Relaxed structures: Fm-3m TaN(100) on I41md NbAs(001)

5 cells of TaN(100) on 4 of NbAs(001), with [031] along [010]; the film is strained by −0.5% and −0.5% in the plane and +0.5% along its normal. The learned potential PET-MAD placed the film on the substrate, for up to three pairs of terminations. DFT then relaxed up to 6 Å on each side of the interface, with the rest of the substrate held and the rest of the film rigid, and the same atoms of each slab alone.

The interface (16 As, 30 N, 16 Nb and 30 Ta atoms), relaxed in r2SCAN+rVV10:
92
Lattice="6.9071 0 0 0 6.9071 0 0 0 38.4" pbc="T T F"
As 1.724 1.72 7.54
As 5.178 1.72 7.54
As 1.724 5.173 7.54
As 5.178 5.173 7.54
Nb 0 3.447 8.465
Nb 3.454 3.447 8.465
Nb 0 6.901 8.465
Nb 3.454 6.901 8.465
As 0.001 1.72 10.464
As 3.454 1.72 10.464
As 0.001 5.173 10.464
As 3.454 5.173 10.464
Nb 1.728 3.448 11.437
Nb 5.182 3.448 11.437
Nb 1.728 6.902 11.437
Nb 5.182 6.902 11.437
As 3.458 3.449 13.4
As 6.905 3.447 13.398
As 0.003 6.899 13.403
As 3.452 6.905 13.403
Nb 1.724 1.728 14.379
Nb 5.182 1.715 14.373
Nb 1.73 5.169 14.378
Nb 5.183 5.182 14.37
As 5.178 3.451 16.331
As 1.721 6.9 16.347
As 1.722 3.451 16.368
As 5.18 6.899 16.359
Nb 3.398 1.677 17.273
Nb 6.84 1.779 17.303
Nb 3.518 5.121 17.301
Nb 0.049 5.224 17.294
N 3.141 0.73 19.283
N 5.926 2.027 19.341
N 4.429 4.857 19.328
N 0.286 6.148 19.316
Ta 5.157 6.899 19.57
Ta 1.211 1.365 19.723
Ta 3.794 2.92 19.73
Ta 2.242 5.547 19.744
N 1.727 3.446 19.821
Ta 6.538 3.962 19.752
Ta 3.059 0.64 21.691
Ta 5.749 2.081 21.693
Ta 4.485 4.816 21.689
Ta 0.301 6.296 21.684
Ta 1.594 3.452 21.937
N 5.128 6.903 21.887
N 0.946 1.412 22.024
N 3.7 2.734 22.035
N 6.516 4.201 22.044
N 2.403 5.489 22.028
N 3.104 0.696 23.877
N 5.87 2.063 23.867
N 4.477 4.834 23.882
N 0.337 6.204 23.861
N 1.741 3.455 24.074
Ta 1.046 1.356 24.308
Ta 3.843 2.747 24.302
Ta 6.567 4.151 24.303
Ta 2.46 5.547 24.308
Ta 5.211 6.897 24.307
Ta 2.784 0.735 26.296
Ta 5.547 2.116 26.296
Ta 1.403 3.498 26.296
Ta 4.165 4.879 26.296
Ta 0.021 6.26 26.296
N 4.848 0.043 26.515
N 0.704 1.424 26.515
N 3.466 2.806 26.515
N 6.229 4.187 26.515
N 2.085 5.569 26.515
N 2.832 0.753 28.518
N 5.595 2.135 28.518
N 1.451 3.516 28.518
N 4.214 4.897 28.518
N 0.07 6.279 28.518
Ta 4.906 0.06 28.773
Ta 0.762 1.442 28.773
Ta 3.525 2.823 28.773
Ta 6.288 4.204 28.773
Ta 2.143 5.586 28.773
Ta 2.806 0.731 30.7
Ta 5.569 2.113 30.7
Ta 1.425 3.494 30.7
Ta 4.187 4.875 30.7
Ta 0.043 6.257 30.7
N 4.879 0.042 31.065
N 0.735 1.423 31.065
N 3.498 2.805 31.065
N 6.26 4.186 31.065
N 2.116 5.567 31.065

The strained slab of Fm-3m TaN(100) alone (30 N and 30 Ta atoms), relaxed in r2SCAN+rVV10:
60
Lattice="6.9071 0 0 0 6.9071 0 0 0 25.6" pbc="T T F"
N 3.347 0.682 6.934
N 6.11 2.063 6.935
N 1.965 3.445 6.935
N 4.729 4.826 6.934
N 0.584 6.208 6.936
Ta 1.276 1.379 7.346
Ta 4.038 2.76 7.346
Ta 6.8 4.141 7.346
Ta 2.658 5.523 7.346
Ta 5.418 6.903 7.346
Ta 3.326 0.677 9.281
Ta 6.09 2.059 9.282
Ta 1.945 3.439 9.282
Ta 4.708 4.821 9.282
Ta 0.564 6.203 9.282
N 1.26 1.366 9.549
N 4.024 2.748 9.548
N 6.786 4.13 9.548
N 2.642 5.511 9.547
N 5.404 6.892 9.547
N 3.398 0.667 11.482
N 6.162 2.047 11.483
N 2.017 3.429 11.483
N 4.78 4.81 11.482
N 0.635 6.192 11.483
Ta 1.341 1.354 11.842
Ta 4.103 2.735 11.843
Ta 6.866 4.117 11.843
Ta 2.721 5.498 11.842
Ta 5.484 6.879 11.842
Ta 3.063 0.714 13.818
Ta 5.826 2.095 13.818
Ta 1.682 3.476 13.818
Ta 4.444 4.858 13.818
Ta 0.3 6.239 13.818
N 5.127 0.022 14.037
N 0.983 1.403 14.037
N 3.745 2.785 14.037
N 6.508 4.166 14.037
N 2.364 5.548 14.037
N 3.111 0.732 16.04
N 5.874 2.114 16.04
N 1.73 3.495 16.04
N 4.493 4.876 16.04
N 0.349 6.258 16.04
Ta 5.185 0.039 16.294
Ta 1.041 1.42 16.294
Ta 3.804 2.802 16.294
Ta 6.567 4.183 16.294
Ta 2.422 5.565 16.294
Ta 3.085 0.71 18.222
Ta 5.848 2.091 18.222
Ta 1.704 3.473 18.222
Ta 4.466 4.854 18.222
Ta 0.322 6.236 18.222
N 5.158 0.021 18.587
N 1.014 1.402 18.587
N 3.777 2.784 18.587
N 6.539 4.165 18.587
N 2.395 5.546 18.587
